Relaxed surfaces of Ge2InCuN4 (I-4)

Miller indices refer to the conventional cell with roughly a = 4.6 Å, c = 9.1 Å. A slab's termination, or an adsorbate's site, needn't be the most stable one. Unless it was free, the lattice is the bulk crystal's, which may come from another functional.

A (102) slab (7 Cu, 14 Ge, 7 In and 28 N atoms), relaxed in r2SCAN+rVV10 with the first 24 atoms held:
56
Lattice="4.6934 0 0 0 12.8047 0 0 0 24.2223" pbc="T T F"
N 1.155 0.062 10.362
Ge 2.347 1.481 10.497
N 1.398 3.078 10.466
Ge 2.347 4.682 10.497
Cu 2.347 7.883 10.497
N 0.949 9.453 10.492
In 2.347 11.084 10.497
N 1.192 6.135 10.668
N 3.501 4.744 11.958
N 3.295 1.331 12.088
In 0 2.962 12.093
Ge 0 6.163 12.093
N 3.745 7.76 12.062
Ge 0 9.364 12.093
Cu 0 12.565 12.093
N 3.539 10.817 12.264
N 1.155 9.426 13.554
Ge 2.347 1.241 13.689
Cu 2.347 4.443 13.689
N 0.949 6.013 13.684
In 2.347 7.644 13.689
Ge 2.347 10.845 13.689
N 1.398 12.442 13.658
N 1.192 2.694 13.86
N 1.167 3.419 6.974
N 0.905 12.789 7.234
In 2.156 1.618 7.337
N 1.434 6.466 7.276
Ge 2.147 4.788 7.458
N 1.219 9.555 7.475
Cu 2.092 11.331 7.576
Ge 2.144 8.074 7.726
Cu 0.077 3.168 8.743
Ge 0.021 0.005 8.826
N 3.589 8.157 8.804
N 3.71 11.2 8.845
N 3.33 4.718 8.893
In 4.675 6.347 8.901
Ge 0.02 9.661 8.851
N 3.553 1.479 9.03
N 3.501 1.308 15.111
N 3.731 4.314 15.233
Ge 0.008 2.677 15.324
Ge 4.69 5.887 15.3
N 3.328 10.618 15.284
Cu 0.101 9.082 15.393
In 4.66 12.351 15.39
N 3.595 7.408 15.474
Ge 2.159 7.468 16.635
In 2.26 4.058 16.75
N 1.205 5.947 16.718
Ge 2.084 10.592 16.69
N 0.774 2.673 16.999
N 1.381 8.98 17.087
Cu 1.29 0.924 17.2
N 1.085 11.922 17.241

A (103) slab (5 Cu, 10 Ge, 5 In and 20 N atoms), relaxed in r2SCAN+rVV10 with the first 14 atoms held:
40
Lattice="4.6934 0 0 -2.3467 8.278 0 0 0 26.4067" pbc="T T F"
In 2.347 2.585 11.213
N 1.155 4.36 11.424
Ge 2.347 5.727 11.83
N 1.398 7.3 12.108
Ge 0 0.59 12.447
N 3.539 1.982 12.895
Cu 0 3.731 13.064
N -1.398 5.273 13.362
In 0 6.872 13.682
N 1.155 0.369 13.893
Ge 2.347 1.735 14.299
N 1.398 3.309 14.577
Ge 2.347 4.876 14.916
N 1.192 6.268 15.364
N -0.667 6.816 7.214
Ge 2.182 0.071 7.897
N 1.294 1.629 7.993
Cu 2.103 3.299 8.416
In 2.385 6.466 8.445
N 1.128 4.85 8.543
N 3.634 0.006 9
Ge 0.029 1.453 9.31
N 3.72 3.021 9.599
Ge 0.005 4.632 9.956
N -1.165 6.002 10.41
Cu 0.006 7.693 10.574
N 0.947 1.004 10.907
Cu 2.381 8.013 15.57
N 3.27 1.252 15.834
In -0.005 2.834 16.14
N -1.167 4.636 16.365
Ge 0.06 5.971 16.842
N -0.931 7.563 17.09
Ge 2.305 0.894 17.434
Cu 2.311 3.947 17.847
N 1.176 2.318 17.898
N 1.059 5.462 18.275
In 2.161 7.2 18.453
N 3.539 0.747 18.79
Ge -0.369 2.42 19.094
